Relaxed structures: IrGaO4

The amount of C in IrGaO4 was varied, by putting it in place of one O atom (next to 2 Ga and 1 Ir) in cells of 48, 24 and 12 atoms. In each cell the atoms and the lattice relaxed.

IrGaO4 (I41md), relaxed in OFR2 (VASP):
{"group": "I4_1md", "cell": {"a": 6.346, "c": 6.172}, "sites": [["Ga", "4a", 0, 0, 0.7497], ["Ir", "4a", 0, 0, 0.2358], ["O", "8b", 0, 0.1951, 0.4879], ["O", "8b", 0, 0.1958, 0.99]]}

C substituting for O (next to 2 Ga and 1 Ir) in IrGaO4 (I41md), 3.12% C, relaxed in r2SCAN (our DFT code) (doubtful: the result may have an error that comes from the set-up or the analysis):
48
Lattice="-6.3323 -0.018 6.1535 0 -6.365 -6.1351 0 -6.4009 6.1719" pbc="T T T"
Ir -0.012 -6.376 -4.682
O -0.001 -5.119 -3.14
O -1.251 -9.56 -1.597
O -4.404 -6.379 -1.57
O -1.928 -6.379 -1.57
O -1.203 -3.243 -1.583
Ga -0.008 -6.377 -1.52
O -3.166 -8.322 -0.062
Ir -3.166 -6.394 -0.061
O -0.053 -11.522 -0.01
Ga -0.015 -9.577 0.029
O -0.003 -7.633 -0.037
O -3.166 -4.485 -0.022
Ga -3.166 -9.793 1.458
O -1.295 -9.524 1.536
O -4.416 -6.383 1.476
O -1.917 -6.383 1.476
Ga -3.166 -3.195 1.497
O -1.219 -3.19 1.482
O -3.166 -10.86 3.026
O -6.332 -7.652 3.03
O -0.001 -7.652 3.03
Ga -3.166 -6.205 3.029
O -3.166 -4.376 2.997
Ir -0.004 -3.202 3.009
O -3.166 -1.94 3.008
Ga -3.166 -0.023 3.079
C -3.166 -8.22 3.369
Ir -3.166 -9.522 4.493
O -4.393 -6.439 4.542
O -1.939 -6.439 4.542
O -5.081 -3.195 4.538
Ir -3.166 -3.164 4.516
O -5.13 -9.644 4.589
O -3.166 -4.489 6.024
O -3.166 -8.352 6.1
Ir -3.166 -6.427 6.07
O -6.279 -5.157 6.125
O -6.329 -1.268 6.098
Ga -6.318 -3.212 6.164
Ir -6.32 -6.412 7.625
O -4.399 -6.416 7.63
O -1.933 -6.416 7.63
O -5.113 -9.591 7.654
O -5.038 -3.159 7.671
Ir -6.328 -9.603 9.181
O -6.332 -5.155 9.167
Ga -6.325 -6.413 10.787

C substituting for O (next to 2 Ga and 1 Ir) in IrGaO4 (I41md), 3.12% C, relaxed in PBEsol (our DFT code) (doubtful: the result may have an error that comes from the set-up or the analysis):
48
Lattice="-6.3281 -0.0231 6.1616 0 -6.3482 -6.1378 0 -6.3943 6.1853" pbc="T T T"
Ir -0.012 -6.36 -4.683
O 0 -5.108 -3.145
O -1.247 -9.543 -1.596
O -4.397 -6.367 -1.561
O -1.931 -6.367 -1.561
O -1.204 -3.233 -1.589
Ga -0.009 -6.365 -1.518
O -3.164 -8.311 -0.06
Ir -3.164 -6.382 -0.057
O -0.056 -11.505 0.006
Ga -0.012 -9.56 0.036
O -0.003 -7.616 -0.026
O -3.164 -4.47 -0.029
Ga -3.164 -9.75 1.482
O -4.413 -6.37 1.471
O -1.915 -6.37 1.471
Ga -3.164 -3.193 1.503
O -1.215 -3.186 1.494
O -1.283 -9.508 1.557
O -3.164 -10.838 3.045
O -6.327 -7.635 3.031
O -0.001 -7.635 3.031
Ga -3.164 -6.207 3.032
O 0 -5.132 3.017
O -3.164 -4.374 3.013
Ir -0.003 -3.197 3.017
O -3.164 -1.948 3.023
Ga -3.164 -0.027 3.08
C -3.164 -8.206 3.366
Ir -3.164 -9.511 4.513
O -5.081 -3.195 4.542
Ir -3.164 -3.168 4.529
O -5.124 -9.628 4.596
O -4.384 -6.445 4.562
O -1.944 -6.445 4.562
O -3.164 -4.479 6.037
O -3.164 -8.341 6.111
Ir -3.164 -6.418 6.083
O -6.272 -5.157 6.144
O -6.325 -1.267 6.112
Ga -6.316 -3.212 6.174
Ir -6.316 -6.406 7.64
O -4.394 -6.408 7.639
O -1.935 -6.408 7.639
O -5.113 -9.58 7.679
O -5.045 -3.159 7.695
Ir -6.325 -9.592 9.202
Ga -6.319 -6.411 10.805

C substituting for O (next to 2 Ga and 1 Ir) in IrGaO4 (I41md), 3.12% C, relaxed in HSE06 (our DFT code) (doubtful: the result may have an error that comes from the set-up or the analysis):
48
Lattice="-6.3106 -0.0213 6.1444 0 -6.3495 -6.1225 0 -6.3922 6.1663" pbc="T T T"
Ir -0.013 -6.362 -4.681
O -0.002 -7.633 -3.118
Ga -3.155 -6.368 -3.039
O -1.27 -9.541 -1.596
O -4.39 -6.364 -1.555
O -1.921 -6.364 -1.555
O -1.187 -3.229 -1.593
Ga -0.006 -6.361 -1.515
O -3.155 -8.279 -0.07
Ir -3.155 -6.386 -0.065
O -0.059 -11.5 0.001
Ga -0.034 -9.559 0.035
O -0.004 -7.616 -0.025
O -3.155 -4.491 -0.02
Ga -3.155 -9.828 1.461
O -1.308 -9.492 1.539
O -4.415 -6.367 1.473
O -1.896 -6.367 1.473
Ga -3.155 -3.2 1.506
O -1.205 -3.184 1.493
O -3.155 -10.837 3.047
Ga -3.155 -6.186 3.018
O -6.302 -5.117 3.005
O -0.009 -5.117 3.005
O -3.155 -4.368 2.999
Ir -0.006 -3.198 3
O -3.155 -1.937 3.013
C -3.155 -8.19 3.415
Ir -3.155 -9.502 4.503
O -4.374 -6.448 4.539
O -1.937 -6.448 4.539
O -5.041 -3.191 4.527
Ir -3.155 -3.153 4.503
O -5.124 -9.621 4.573
O -3.155 -4.505 6.004
O -3.155 -8.325 6.094
Ir -3.155 -6.43 6.055
O -6.252 -5.15 6.123
O -6.307 -1.267 6.098
Ga -6.277 -3.21 6.158
Ir -6.298 -6.404 7.608
O -4.397 -6.41 7.619
O -1.914 -6.41 7.619
O -5.106 -9.576 7.659
O -5.003 -3.143 7.661
Ir -6.305 -9.59 9.166
O -6.309 -7.676 9.171
Ga -6.305 -6.404 10.773

C substituting for O (next to 2 Ga and 1 Ir) in IrGaO4 (I41md), 6.25% C, relaxed in r2SCAN (our DFT code) (doubtful: the result may have an error that comes from the set-up or the analysis):
24
Lattice="0 -0.0314 6.1641 -6.3234 0 0 0 -6.4476 0.0323" pbc="T T T"
Ga 0 -3.228 0.02
Ga -3.162 -3.441 1.378
O -5.051 -3.186 1.509
O -1.272 -3.186 1.509
O -4.398 -0.009 1.462
O -1.926 -0.009 1.462
Ir 0 -0.018 1.46
O 0 -5.19 3.032
O -3.162 -4.434 2.983
Ir 0 -3.244 3.027
O 0 -1.299 3.025
Ga -3.162 -6.267 3.063
C -3.162 -1.833 3.361
Ir -3.162 -3.133 4.479
O -4.386 -0.071 4.541
O -1.937 -0.071 4.541
O -5.11 -3.293 4.579
O -1.213 -3.293 4.579
Ga 0 -0.028 4.629
O -3.162 -4.607 6.054
O -3.162 -2.019 6.1
O 0 -1.294 6.115
Ir -3.162 -0.077 6.077
O 0 -5.231 6.162

C substituting for O (next to 2 Ga and 1 Ir) in IrGaO4 (I41md), 6.25% C, relaxed in PBEsol (our DFT code) (doubtful: the result may have an error that comes from the set-up or the analysis):
24
Lattice="0 -0.043 6.171 -6.3202 0 0 0 -6.4281 0.0446" pbc="T T T"
Ga 0 -3.22 0.027
Ga -3.16 -3.412 1.405
O -4.396 -6.436 1.496
O -1.925 -6.436 1.496
O -5.057 -3.177 1.529
O -1.263 -3.177 1.529
Ir 0 -0.02 1.46
O 0 -5.181 3.041
O -3.16 -4.43 3.002
Ir 0 -3.236 3.039
O 0 -1.292 3.019
Ga -3.16 -6.268 3.069
C -3.16 -1.839 3.354
Ir -3.16 -3.14 4.5
O -5.107 -3.289 4.584
O -1.213 -3.289 4.584
O -4.378 -0.096 4.553
O -1.943 -0.096 4.553
Ga 0 -0.038 4.631
O -3.16 -4.593 6.069
O -3.16 -2.022 6.108
O 0 -1.3 6.127
Ir -3.16 -0.085 6.081
O 0 -5.231 6.183

C substituting for O (next to 2 Ga and 1 Ir) in IrGaO4 (I41md), 6.25% C, relaxed in HSE06 (our DFT code) (doubtful: the result may have an error that comes from the set-up or the analysis):
24
Lattice="0 -0.0364 6.1586 -6.3002 0 0 0 -6.4399 0.0376" pbc="T T T"
Ga -3.15 -3.479 1.383
Ir 0 -0.02 1.449
O -4.394 -6.446 1.497
O -1.906 -6.446 1.497
O -5.022 -3.175 1.501
O -1.278 -3.175 1.501
O 0 -5.171 3.026
O -3.15 -4.411 3.006
Ir 0 -3.249 3.012
O 0 -1.321 3.019
Ga -3.15 -6.237 3.062
C -3.15 -1.803 3.414
Ir -3.15 -3.116 4.493
O -4.366 -0.09 4.536
O -1.935 -0.09 4.536
O -5.093 -3.298 4.571
O -1.208 -3.298 4.571
Ga 0 -0.036 4.623
O -3.15 -4.631 6.047
O -3.15 -1.993 6.084
O 0 -1.293 6.122
Ir -3.15 -0.094 6.062
O 0 -5.24 6.17
Ga 0 -3.263 6.17

C substituting for O (next to 2 Ga and 1 Ir) in IrGaO4 (I41md), 12.5% C, relaxed in r2SCAN (our DFT code) (doubtful: the result may have an error that comes from the set-up or the analysis):
12
Lattice="-3.1549 3.2933 3.1055 3.1549 -3.293 3.1049 3.1549 3.293 -3.1049" pbc="T T T"
O 3.155 1.863 -0.116
C 0 1.465 0.326
Ga 3.155 3.026 1.35
Ir 0 0.13 1.379
O 1.952 -0.059 1.495
O 4.358 -0.059 1.495
O -1.258 3.301 1.48
O 1.258 3.301 1.48
O 0 1.256 3.031
O 3.155 2.088 2.989
Ir 0 3.22 3.032
Ga 3.155 0.23 3.07

C substituting for O (next to 2 Ga and 1 Ir) in IrGaO4 (I41md), 12.5% C, relaxed in PBEsol (our DFT code) (doubtful: the result may have an error that comes from the set-up or the analysis):
12
Lattice="-3.153 3.2693 3.0995 3.153 -3.2869 3.118 3.153 3.2869 -3.118" pbc="T T T"
O 3.153 1.871 -0.132
C 0 1.459 0.314
Ir 0 0.119 1.389
Ga 3.153 3.022 1.356
O 1.949 -0.058 1.484
O 4.357 -0.058 1.484
O -1.248 3.269 1.485
O 1.248 3.269 1.485
O 0 1.244 3.029
O 3.153 2.066 2.992
Ir 0 3.201 3.026
Ga 3.153 0.205 3.066

C substituting for O (next to 2 Ga and 1 Ir) in IrGaO4 (I41md), 12.5% C, relaxed in OFR2 (VASP) (doubtful: the result may have an error that comes from the set-up or the analysis):
12
Lattice="-3.1593 3.2903 3.115 3.1593 -3.2965 3.1213 3.1593 3.2965 -3.1213" pbc="T T T"
O 3.159 1.876 -0.132
C 0 1.483 0.322
Ir 0 0.121 1.399
Ga 3.159 3.023 1.352
O 1.959 -0.061 1.504
O 4.36 -0.061 1.504
O -1.255 3.287 1.479
O 1.255 3.287 1.479
O 3.159 2.09 2.995
Ir 0 3.216 3.042
Ga 3.159 0.232 3.08
O 0 1.245 3.055

C substituting for O (next to 2 Ga and 1 Ir) in IrGaO4 (I41md), 12.5% C, relaxed in HSE06 (our DFT code) (doubtful: the result may have an error that comes from the set-up or the analysis):
12
Lattice="-3.1474 3.2915 3.1012 3.1474 -3.2965 3.1062 3.1474 3.2965 -3.1062" pbc="T T T"
O 3.147 1.818 -0.113
C 0 1.478 0.355
Ir 0 0.144 1.38
Ga 3.147 2.979 1.355
O 1.953 -0.053 1.489
O 4.342 -0.053 1.489
O -1.262 3.3 1.467
O 1.262 3.3 1.467
O 0 1.29 3.015
O 3.147 2.1 3.007
Ir 0 3.199 3.017
Ga 3.147 0.244 3.058
